Relaxed structures from a DFT study of gaseous TiF2(NMe2); name: (dimethylamido)difluorotitanium

They can include metastable forms and fragments. An ion may have rearranged or come apart. Learned potentials proposed many of the starting structures.

The neutral form of TiF2(NMe2) (2 C, 2 F, 6 H, 1 N and 1 Ti atoms, doublet), relaxed in ωB97X-D3(BJ):
12
pbc="F F F"
Ti 1.713 -0.107 -0.834
F 2.69 -1.58 -0.501
F 2.202 1.276 -1.873
C -0.491 -1.03 0.865
N 0.031 -0.001 -0.017
C -0.88 1.116 -0.2
H -1.428 -1.448 0.473
H -0.692 -0.626 1.865
H 0.228 -1.847 0.968
H -1.098 1.607 0.758
H -0.444 1.86 -0.871
H -1.831 0.781 -0.633

The cation of TiF2(NMe2) (2 C, 2 F, 6 H, 1 N and 1 Ti atoms, charge +1, singlet), relaxed in ωB97X-D3(BJ):
12
pbc="F F F"
Ti 1.455 -0.786 -0.81
F 2.429 -1.791 0.212
F 1.682 -0.401 -2.485
C -0.288 -0.245 1.391
N 0.043 -0.027 -0.024
C -0.872 0.865 -0.748
H -1.287 -0.681 1.462
H -0.277 0.715 1.913
H 0.433 -0.917 1.859
H -0.873 1.846 -0.266
H -0.562 0.975 -1.789
H -1.881 0.447 -0.715

The anion of TiF2(NMe2) (2 C, 2 F, 6 H, 1 N and 1 Ti atoms, charge -1, triplet), relaxed in ωB97X-D3(BJ):
12
pbc="F F F"
Ti 1.914 -0.482 -0.541
F 3.072 -0.857 0.905
F 2.248 -0.478 -2.4
C -1.047 -0.95 0.144
N 0.024 -0.007 -0.013
C -0.436 1.323 0.273
H -1.905 -0.743 -0.53
H -1.464 -0.961 1.173
H -0.701 -1.967 -0.076
H -0.82 1.432 1.309
H 0.378 2.046 0.151
H -1.263 1.645 -0.395
